Relaxed structures from a DFT study of CH4 adsorbed on aminated monoclinic HfO2(001), with 3.8 bridging NH2 and 3.8 bridging OH per nm²

They can include metastable forms and reference structures, such as a clean host or a free molecule. Learned potentials proposed many of the starting structures, and made any amorphous part.

A slab (CH28Hf32N8O64), relaxed in r2SCAN+rVV10 with the first 40 atoms held:
133
Lattice="10.179 0 0 0 10.3684 0 0 0 29" pbc="T T F"
H 4.284 1.05 5.001
H 9.373 1.047 5
H 4.287 6.232 5
H 9.374 6.232 5.001
H 3.098 2.048 5.49
H 8.188 2.046 5.488
H 3.101 7.231 5.486
H 8.187 7.23 5.488
N 3.767 1.36 5.815
N 8.857 1.359 5.814
N 3.769 6.543 5.813
N 8.856 6.543 5.814
O 4.429 3.962 6.258
O 9.518 3.962 6.258
O 4.428 9.146 6.258
O 9.518 9.146 6.258
H 0.518 0.019 6.366
H 5.608 0.019 6.365
H 0.519 5.203 6.365
H 5.607 5.203 6.369
O 1.145 0.739 6.639
O 6.234 0.739 6.64
O 1.146 5.925 6.638
O 6.234 5.923 6.642
Hf 2.993 4.974 7.156
Hf 8.082 4.974 7.157
Hf 2.992 10.159 7.157
Hf 8.082 10.158 7.157
Hf 5.071 2.413 7.383
Hf 10.161 2.412 7.382
Hf 5.071 7.597 7.383
Hf 10.16 7.596 7.383
O 1.775 3.385 7.637
O 6.864 3.384 7.637
O 1.775 8.568 7.637
O 6.864 8.569 7.637
O 3.574 1.24 8.471
O 8.664 1.239 8.471
O 3.574 6.424 8.47
O 8.663 6.423 8.471
O 4.038 3.897 8.774
O 9.128 3.897 8.774
O 4.038 9.082 8.775
O 9.127 9.081 8.775
O 0.783 1.689 9.327
O 5.872 1.689 9.328
O 0.782 6.873 9.327
O 5.872 6.874 9.328
Hf 2.464 2.776 9.657
Hf 7.553 2.776 9.657
Hf 2.464 7.96 9.656
Hf 7.553 7.96 9.658
Hf 4.698 0.223 10.111
Hf 9.787 0.223 10.11
Hf 4.697 5.407 10.11
Hf 9.787 5.407 10.11
O 1.319 4.298 10.37
O 6.409 4.298 10.37
O 1.319 9.483 10.369
O 6.409 9.483 10.371
O 3.128 1.333 11.046
O 8.217 1.333 11.047
O 3.127 6.517 11.046
O 8.217 6.518 11.047
O 3.624 3.84 11.331
O 8.714 3.839 11.331
O 3.625 9.024 11.332
O 8.714 9.024 11.334
O 0.34 0.871 12.014
O 5.431 0.871 12.015
O 0.34 6.054 12.014
O 5.43 6.055 12.013
Hf 2.056 4.95 12.269
Hf 7.146 4.95 12.269
Hf 2.056 10.133 12.269
Hf 7.147 10.134 12.272
Hf 4.287 2.402 12.721
Hf 9.376 2.402 12.722
Hf 4.288 7.586 12.722
Hf 9.377 7.587 12.723
O 0.891 3.468 13.036
O 5.979 3.47 13.036
O 0.893 8.65 13.033
O 5.983 8.652 13.036
O 2.708 1.277 13.61
O 7.8 1.279 13.613
O 2.71 6.461 13.611
O 7.798 6.463 13.612
O 3.187 3.94 13.902
O 8.276 3.94 13.9
O 3.188 9.123 13.901
O 8.279 9.127 13.907
O 4.959 1.818 14.752
O 10.05 1.818 14.757
O 4.963 7 14.754
O 10.053 6.999 14.753
Hf 1.679 2.759 14.985
Hf 6.766 2.759 14.986
Hf 1.68 7.94 14.986
Hf 6.769 7.942 14.988
Hf 3.752 0.211 15.225
Hf 8.839 0.216 15.236
Hf 3.752 5.396 15.228
Hf 8.84 5.397 15.227
O 0.524 4.451 15.693
O 5.613 4.451 15.697
O 0.523 9.63 15.686
O 5.611 9.634 15.692
H 1.145 5.169 15.988
H 6.236 5.169 15.991
H 1.143 10.347 15.983
H 6.233 10.355 15.982
O 2.317 1.224 16.136
O 7.383 1.218 16.134
O 2.316 6.407 16.139
O 7.405 6.408 16.139
N 2.98 3.821 16.559
N 8.075 3.818 16.555
N 2.979 9.008 16.559
N 8.069 9.006 16.562
H 3.644 3.127 16.883
H 8.752 3.135 16.873
H 3.641 8.315 16.886
H 8.736 8.316 16.885
H 2.459 4.126 17.373
H 7.558 4.118 17.374
H 2.455 9.315 17.371
H 7.545 9.306 17.377
H 0.546 1.375 17.856
H 8.954 1.191 18.113
C 9.935 1.212 18.59
H 10.107 0.26 19.09
H 9.954 2.017 19.323

A slab (CH28Hf32N8O64), relaxed in r2SCAN+rVV10 with the first 40 atoms held:
133
Lattice="10.179 0 0 0 10.3684 0 0 0 29" pbc="T T F"
H 4.284 1.05 5.001
H 9.373 1.047 5
H 4.287 6.232 5
H 9.374 6.232 5.001
H 3.098 2.048 5.49
H 8.188 2.046 5.488
H 3.101 7.231 5.486
H 8.187 7.23 5.488
N 3.767 1.36 5.815
N 8.857 1.359 5.814
N 3.769 6.543 5.813
N 8.856 6.543 5.814
O 4.429 3.962 6.258
O 9.518 3.962 6.258
O 4.428 9.146 6.258
O 9.518 9.146 6.258
H 0.518 0.019 6.366
H 5.608 0.019 6.365
H 0.519 5.203 6.365
H 5.607 5.203 6.369
O 1.145 0.739 6.639
O 6.234 0.739 6.64
O 1.146 5.925 6.638
O 6.234 5.923 6.642
Hf 2.993 4.974 7.156
Hf 8.082 4.974 7.157
Hf 2.992 10.159 7.157
Hf 8.082 10.158 7.157
Hf 5.071 2.413 7.383
Hf 10.161 2.412 7.382
Hf 5.071 7.597 7.383
Hf 10.16 7.596 7.383
O 1.775 3.385 7.637
O 6.864 3.384 7.637
O 1.775 8.568 7.637
O 6.864 8.569 7.637
O 3.574 1.24 8.471
O 8.664 1.239 8.471
O 3.574 6.424 8.47
O 8.663 6.423 8.471
O 4.038 3.897 8.775
O 9.128 3.897 8.775
O 4.038 9.082 8.775
O 9.127 9.081 8.775
O 0.783 1.689 9.327
O 5.872 1.689 9.328
O 0.782 6.872 9.327
O 5.872 6.874 9.328
Hf 2.464 2.776 9.657
Hf 7.553 2.776 9.657
Hf 2.464 7.96 9.656
Hf 7.553 7.96 9.658
Hf 4.698 0.223 10.111
Hf 9.787 0.223 10.11
Hf 4.697 5.407 10.11
Hf 9.787 5.407 10.11
O 1.318 4.297 10.371
O 6.408 4.297 10.371
O 1.319 9.482 10.37
O 6.408 9.482 10.372
O 3.128 1.333 11.046
O 8.217 1.333 11.047
O 3.127 6.517 11.046
O 8.217 6.517 11.047
O 3.623 3.84 11.332
O 8.713 3.839 11.332
O 3.624 9.024 11.332
O 8.713 9.024 11.334
O 0.34 0.87 12.014
O 5.43 0.871 12.015
O 0.339 6.054 12.014
O 5.43 6.055 12.014
Hf 2.055 4.949 12.269
Hf 7.146 4.949 12.269
Hf 2.055 10.132 12.269
Hf 7.146 10.134 12.272
Hf 4.286 2.402 12.721
Hf 9.376 2.402 12.722
Hf 4.288 7.586 12.722
Hf 9.377 7.587 12.723
O 0.891 3.468 13.037
O 5.979 3.47 13.037
O 0.892 8.65 13.034
O 5.982 8.653 13.037
O 2.707 1.277 13.61
O 7.799 1.279 13.613
O 2.71 6.461 13.611
O 7.798 6.463 13.612
O 3.186 3.939 13.902
O 8.276 3.94 13.901
O 3.187 9.122 13.902
O 8.278 9.126 13.907
O 4.958 1.817 14.752
O 10.05 1.818 14.757
O 4.963 6.999 14.754
O 10.052 6.999 14.754
Hf 1.678 2.758 14.986
Hf 6.765 2.758 14.986
Hf 1.679 7.939 14.986
Hf 6.768 7.941 14.989
Hf 3.752 0.211 15.226
Hf 8.838 0.215 15.235
Hf 3.751 5.396 15.228
Hf 8.839 5.396 15.227
O 0.524 4.452 15.692
O 5.612 4.451 15.698
O 0.522 9.63 15.687
O 5.611 9.633 15.694
H 1.145 5.17 15.988
H 6.235 5.169 15.991
H 1.143 10.347 15.982
H 6.233 10.355 15.984
O 2.316 1.223 16.137
O 7.383 1.218 16.134
O 2.315 6.406 16.139
O 7.404 6.407 16.14
N 2.98 3.821 16.56
N 8.074 3.817 16.556
N 2.978 9.007 16.56
N 8.069 9.005 16.562
H 3.645 3.128 16.883
H 8.75 3.133 16.875
H 3.641 8.314 16.887
H 8.737 8.316 16.885
H 2.458 4.125 17.374
H 7.558 4.118 17.374
H 2.454 9.313 17.372
H 7.545 9.305 17.376
H 0.552 1.338 17.865
H 8.959 1.165 18.13
C 9.934 1.272 18.607
H 10.116 0.408 19.245
H 9.933 2.176 19.214

A slab (CH28Hf32N8O64), relaxed in r2SCAN+rVV10 with the first 40 atoms held:
133
Lattice="10.179 0 0 0 10.3684 0 0 0 29" pbc="T T F"
H 4.284 1.05 5.001
H 9.373 1.047 5
H 4.287 6.232 5
H 9.374 6.232 5.001
H 3.098 2.048 5.49
H 8.188 2.046 5.488
H 3.101 7.231 5.486
H 8.187 7.23 5.488
N 3.767 1.36 5.815
N 8.857 1.359 5.814
N 3.769 6.543 5.813
N 8.856 6.543 5.814
O 4.429 3.962 6.258
O 9.518 3.962 6.258
O 4.428 9.146 6.258
O 9.518 9.146 6.258
H 0.518 0.019 6.366
H 5.608 0.019 6.365
H 0.519 5.203 6.365
H 5.607 5.203 6.369
O 1.145 0.739 6.639
O 6.234 0.739 6.64
O 1.146 5.925 6.638
O 6.234 5.923 6.642
Hf 2.993 4.974 7.156
Hf 8.082 4.974 7.157
Hf 2.992 10.159 7.157
Hf 8.082 10.158 7.157
Hf 5.071 2.413 7.383
Hf 10.161 2.412 7.382
Hf 5.071 7.597 7.383
Hf 10.16 7.596 7.383
O 1.775 3.385 7.637
O 6.864 3.384 7.637
O 1.775 8.568 7.637
O 6.864 8.569 7.637
O 3.574 1.24 8.471
O 8.664 1.239 8.471
O 3.574 6.424 8.47
O 8.663 6.423 8.471
O 4.038 3.898 8.775
O 9.128 3.897 8.775
O 4.038 9.082 8.775
O 9.128 9.081 8.775
O 0.783 1.689 9.327
O 5.872 1.69 9.328
O 0.782 6.873 9.327
O 5.871 6.875 9.329
Hf 2.464 2.776 9.657
Hf 7.553 2.776 9.657
Hf 2.464 7.96 9.656
Hf 7.553 7.96 9.657
Hf 4.697 0.223 10.11
Hf 9.787 0.223 10.11
Hf 4.697 5.408 10.11
Hf 9.788 5.407 10.111
O 1.319 4.298 10.372
O 6.409 4.299 10.369
O 1.319 9.482 10.37
O 6.409 9.483 10.37
O 3.127 1.333 11.047
O 8.217 1.333 11.047
O 3.127 6.517 11.047
O 8.218 6.517 11.046
O 3.624 3.84 11.334
O 8.714 3.84 11.332
O 3.624 9.023 11.332
O 8.713 9.024 11.332
O 0.341 0.871 12.013
O 5.429 0.87 12.015
O 0.341 6.055 12.015
O 5.429 6.054 12.015
Hf 7.145 4.949 12.268
Hf 2.058 4.95 12.271
Hf 2.057 10.134 12.268
Hf 7.145 10.134 12.269
Hf 4.287 2.403 12.723
Hf 9.378 2.402 12.721
Hf 4.287 7.586 12.722
Hf 9.376 7.586 12.721
O 0.893 3.468 13.036
O 5.983 3.466 13.033
O 0.89 8.655 13.036
O 5.981 8.652 13.036
O 2.708 1.279 13.612
O 7.8 1.277 13.612
O 2.711 6.463 13.614
O 7.797 6.461 13.61
O 3.189 3.943 13.907
O 8.277 3.938 13.901
O 3.187 9.125 13.9
O 8.276 9.124 13.902
O 4.963 1.816 14.754
O 10.052 1.815 14.754
O 4.961 7.003 14.757
O 10.048 7.002 14.752
Hf 1.679 2.758 14.988
Hf 6.769 2.756 14.986
Hf 1.676 7.943 14.986
Hf 6.768 7.943 14.985
Hf 3.75 0.213 15.226
Hf 8.841 0.212 15.228
Hf 3.749 5.4 15.236
Hf 8.841 5.396 15.225
O 0.521 4.449 15.692
O 5.613 4.448 15.684
O 0.524 9.635 15.698
O 5.614 9.636 15.693
H 1.143 5.171 15.982
H 6.232 5.163 15.984
H 1.147 10.353 15.991
H 6.235 10.354 15.988
O 2.315 1.224 16.139
O 7.406 1.224 16.139
O 2.293 6.403 16.134
O 7.408 6.41 16.137
N 2.977 3.821 16.562
N 8.068 3.824 16.559
N 2.987 9.001 16.555
N 8.069 9.006 16.56
H 3.647 3.132 16.884
H 8.731 3.131 16.887
H 3.664 8.317 16.873
H 8.732 8.312 16.884
H 2.456 4.123 17.377
H 7.544 4.131 17.371
H 2.471 9.3 17.374
H 7.549 9.313 17.374
H 5.62 6.551 17.866
H 3.851 6.36 18.126
C 4.838 6.308 18.587
H 5.005 5.3 18.962
H 4.883 7.016 19.413
